Relaxed point defects in AgAlS2 (I-42d)

Each is one defect in a periodic cell, named by the atoms that it adds and removes. Nearby atoms may have rearranged, and its site needn't be the most stable one. Unless it was free, the lattice is the bulk crystal's, which may come from another functional.

Be in place of one Al atom (Ag12Al11BeS24, charge +1), loosely relaxed in r2SCAN+rVV10:
48
Lattice="-8.5653 2.8551 -5.1428 -2.8551 8.5653 5.1428 2.8551 8.5653 -5.1428" pbc="T T T"
Ag -5.703 11.417 -10.26
Ag -5.63 8.463 -7.891
Al -2.938 11.385 -7.728
Ag -5.704 14.291 -7.659
S -4.374 10.19 -6.518
S -7.09 12.544 -6.502
S -7.119 6.996 -6.388
Be -5.729 11.368 -5.585
Ag -2.82 8.519 -5.385
Al -0.027 11.379 -5.134
Al -5.749 5.805 -5.049
S -6.809 15.532 -3.99
S 1.164 7.081 -3.914
S -4.482 7.254 -3.853
S -1.206 9.886 -3.95
S -6.908 4.321 -3.836
S -6.457 10.617 -3.67
S -4.98 12.191 -3.692
Al 0.045 8.551 -2.632
Ag -2.741 11.359 -2.595
Al -0.033 14.252 -2.559
Al -5.528 8.731 -2.531
Al -5.836 14.128 -2.549
Ag -2.893 17.164 -2.491
Ag -2.91 5.747 -2.403
Ag -8.644 11.388 -2.428
S -7.121 7.552 -1.452
S -4.277 15.286 -1.439
S -1.408 1.692 -1.267
S -10.019 9.691 -1.253
S -1.454 13.049 -1.303
S -4.366 3.968 -1.244
S -1.411 7.489 -1.25
S -7.226 13.102 -1.156
S -4.211 9.843 -1.13
Ag -5.38 6.058 -0.446
Ag -0.335 5.557 -0.262
Ag 0.005 11.331 -0.125
Al -8.539 8.548 0
Al -2.89 14.218 -0.017
Al -2.792 8.625 0.117
Ag -5.742 11.46 0.147
S -1.729 4.228 1.333
S -4.019 7.187 1.343
S -7.414 9.967 1.314
S -1.609 10.054 1.372
S -4.062 12.891 1.372
Al -2.835 11.47 2.626

Be in place of one Al atom (Ag24Al23BeS48, charge -1), relaxed in r2SCAN+rVV10:
96
Lattice="-5.7102 5.7102 -10.2856 -8.5653 -8.5653 -5.1428 -8.5653 8.5653 5.1428" pbc="T T T"
S -12.602 -1.416 -14.135
Ag -14.319 -0.051 -12.781
S -12.853 1.683 -11.572
S -12.923 -3.935 -11.505
S -18.541 1.682 -11.543
Ag -11.477 -5.634 -10.354
Al -19.983 2.858 -10.267
Al -14.281 2.854 -10.284
Al -8.572 2.858 -10.273
Ag -17.148 5.704 -10.261
Ag -5.716 5.706 -10.264
Ag -11.502 -0.054 -10.222
S -13.193 -1.499 -9.06
S -9.748 -4.279 -8.998
S -15.458 1.435 -8.998
S -9.756 1.409 -9.018
S -18.838 4.296 -8.97
S -13.098 4.291 -9.005
S -7.391 4.267 -8.988
S -15.44 7.146 -9.01
S -9.708 7.129 -8.977
Ag -11.475 -2.814 -7.777
Al -14.266 -0.051 -7.767
Al -8.568 0.009 -7.711
Ag -17.131 2.861 -7.716
Ag -11.419 2.852 -7.709
Al -20.043 5.705 -7.657
Al -14.27 5.717 -7.716
Al -8.51 5.72 -7.659
Ag -17.13 8.561 -7.711
Ag -11.393 8.569 -7.713
Ag -5.665 2.906 -7.64
S -12.857 1.152 -6.452
S -9.985 -6.884 -6.425
S -15.714 -1.174 -6.435
S -9.998 -1.182 -6.44
S -7.145 1.188 -6.428
S -15.7 4.548 -6.427
S -9.996 4.529 -6.427
S -7.067 6.795 -6.36
S -18.561 6.9 -6.426
S -12.842 6.891 -6.428
S -15.707 10.252 -6.43
Ag -14.274 -2.851 -5.16
Al -17.128 0.006 -5.156
Al -11.422 0.001 -5.158
Ag -14.269 2.843 -5.162
Ag -8.503 8.498 -5.204
Al -11.417 -5.708 -5.133
Ag -8.571 -2.849 -5.141
Al -5.713 0.021 -5.144
Ag -8.504 2.922 -5.073
Al -17.145 5.717 -5.143
Al -11.406 5.713 -5.141
Be -5.712 5.711 -5.141
Ag -14.277 8.57 -5.14
S -12.589 -1.428 -3.855
S -6.884 -1.421 -3.859
S -15.957 1.431 -3.855
S -10.243 1.439 -3.881
S -4.528 1.436 -3.862
S -12.598 4.283 -3.864
S -6.792 4.354 -3.92
S -15.96 7.141 -3.857
S -10.238 7.141 -3.853
S -10.234 -4.284 -3.841
S -12.605 9.999 -3.845
Al -11.416 -2.856 -2.563
Al -5.717 -2.848 -2.563
Ag -14.269 0.003 -2.571
Ag -8.562 0.02 -2.574
Ag -2.862 0.01 -2.579
Al -17.133 2.865 -2.572
Al -11.413 2.858 -2.58
Al -5.714 2.914 -2.619
Ag -14.271 5.717 -2.572
Ag -8.506 5.669 -2.641
Al -11.415 8.57 -2.573
S -9.993 -1.663 -1.283
S -4.284 -1.672 -1.28
S -12.839 1.688 -1.283
S -7.123 1.708 -1.304
S -15.697 4.034 -1.283
S -9.988 4.043 -1.297
S -4.268 4.03 -1.281
S -12.85 7.4 -1.283
S -10.009 9.756 -1.271
Ag -5.704 0.034 0.006
Al -14.278 2.851 0.011
Al -8.555 2.866 -0.016
Ag -11.421 5.714 0
S -13.103 4.291 1.288
S -7.383 4.283 1.291
S -9.734 7.143 1.288
Al -8.56 5.713 2.574
S -7.132 6.887 3.861
